Relaxed structures: P4/mmm NbIr(110) on Pnma Bi2S3(100)

3 cells of NbIr(110) on 1 of Bi2S3(100), with [1-10] along [010]; the film is strained by −1.2% and −4.0% in the plane and +2.7% along its normal. The learned potential PET-MAD placed the film on the substrate, for up to three pairs of terminations. DFT then relaxed up to 6 Å on each side of the interface, with the rest of the substrate held and the rest of the film rigid, and the same atoms of each slab alone.

The interface (16 Bi, 18 Ir, 18 Nb and 24 S atoms), relaxed in r2SCAN+rVV10:
76
Lattice="3.9862 0 0 0 11.1017 0 0 0 48" pbc="T T F"
S 0.989 2.112 6.933
Bi 2.981 0.486 7.691
S 2.98 5.05 7.891
S 0.99 9.658 8.911
Bi 0.987 3.841 9.104
Bi 2.984 7.551 9.679
S 2.982 1.465 10.035
S 0.989 6.193 10.86
Bi 0.99 10.809 11.265
S 2.984 9.006 11.91
S 0.997 3.408 12.724
Bi 2.99 5.189 13.337
S 2.99 0.631 13.774
S 0.997 6.979 14.606
Bi 0.997 1.936 14.997
Bi 2.99 9.166 15.328
S 2.99 4.123 15.72
S 0.997 10.471 16.551
Bi 0.997 5.913 16.988
S 2.99 7.694 17.601
S 0.997 2.143 18.414
Bi 2.99 0.362 19.027
S 2.99 4.92 19.464
S 0.997 9.674 20.295
Bi 0.997 3.615 20.687
Bi 2.99 7.487 21.018
S 2.99 1.428 21.409
S 0.997 6.182 22.241
Bi 0.997 10.739 22.677
S 2.99 8.958 23.291
S 0.997 3.043 24.011
Bi 2.99 4.735 24.483
S 0.998 6.83 25.706
S 0.998 10.72 25.732
Bi 2.992 8.562 26.122
Bi 2.993 1.529 26.354
S 0.998 2.997 27.573
Bi 2.99 5.542 28.223
S 2.992 0.2 28.755
S 0.998 8.498 29.059
Nb 0.998 3.038 29.955
Nb 0.998 10.678 30.245
Nb 0.998 6.413 30.382
Ir 2.991 8.585 30.585
Ir 2.991 1.446 30.714
Ir 2.991 4.505 30.754
Nb 2.992 6.681 32.43
Ir 0.998 8.582 32.511
Nb 2.992 10.43 32.489
Ir 0.998 1.198 32.622
Ir 0.998 4.81 32.706
Nb 2.992 2.99 32.85
Nb 0.998 6.742 34.625
Ir 2.991 8.543 34.631
Ir 2.991 1.097 34.718
Ir 2.991 4.912 34.745
Nb 0.998 10.376 34.673
Nb 0.998 3.004 34.876
Ir 0.998 1.148 36.803
Nb 2.991 3 36.801
Ir 0.998 4.848 36.803
Nb 2.991 6.701 36.801
Ir 0.998 8.549 36.803
Nb 2.991 10.402 36.801
Ir 2.994 1.147 38.88
Nb 1.001 3.001 38.883
Ir 2.994 4.848 38.88
Nb 1.001 6.702 38.883
Ir 2.994 8.548 38.88
Nb 1.001 10.402 38.883
Ir 1.004 1.148 40.877
Ir 1.004 4.848 40.877
Ir 1.004 8.549 40.877
Nb 3.003 3.007 41.049
Nb 3.003 6.708 41.049
Nb 3.003 10.408 41.049

The strained slab of P4/mmm NbIr(110) alone (18 Ir and 18 Nb atoms), relaxed in r2SCAN+rVV10:
36
Lattice="3.9862 0 0 0 11.1017 0 0 0 24" pbc="T T F"
Nb 0.995 3.06 6.651
Nb 0.995 6.759 6.65
Nb 0.995 10.46 6.65
Ir 2.993 1.086 6.899
Ir 2.993 4.788 6.899
Ir 2.994 8.488 6.899
Ir 1.001 1.115 8.853
Nb 2.994 2.957 8.877
Ir 1.001 4.815 8.853
Nb 2.994 6.658 8.877
Ir 1.001 8.516 8.853
Nb 2.994 10.359 8.877
Ir 2.993 1.118 10.942
Nb 1 2.972 10.94
Ir 2.993 4.818 10.942
Nb 1 6.673 10.941
Ir 2.993 8.519 10.942
Nb 1 10.373 10.941
Ir 1 1.118 13.041
Nb 2.992 2.971 13.039
Ir 1 4.819 13.041
Nb 2.992 6.672 13.039
Ir 1 8.52 13.041
Nb 2.992 10.372 13.039
Ir 2.995 1.118 15.117
Nb 1.002 2.972 15.12
Ir 2.995 4.818 15.117
Nb 1.002 6.672 15.12
Ir 2.995 8.519 15.117
Nb 1.002 10.373 15.12
Ir 1.005 1.118 17.115
Ir 1.005 4.819 17.115
Ir 1.005 8.52 17.115
Nb 3.004 2.978 17.286
Nb 3.004 6.678 17.286
Nb 3.004 10.379 17.286
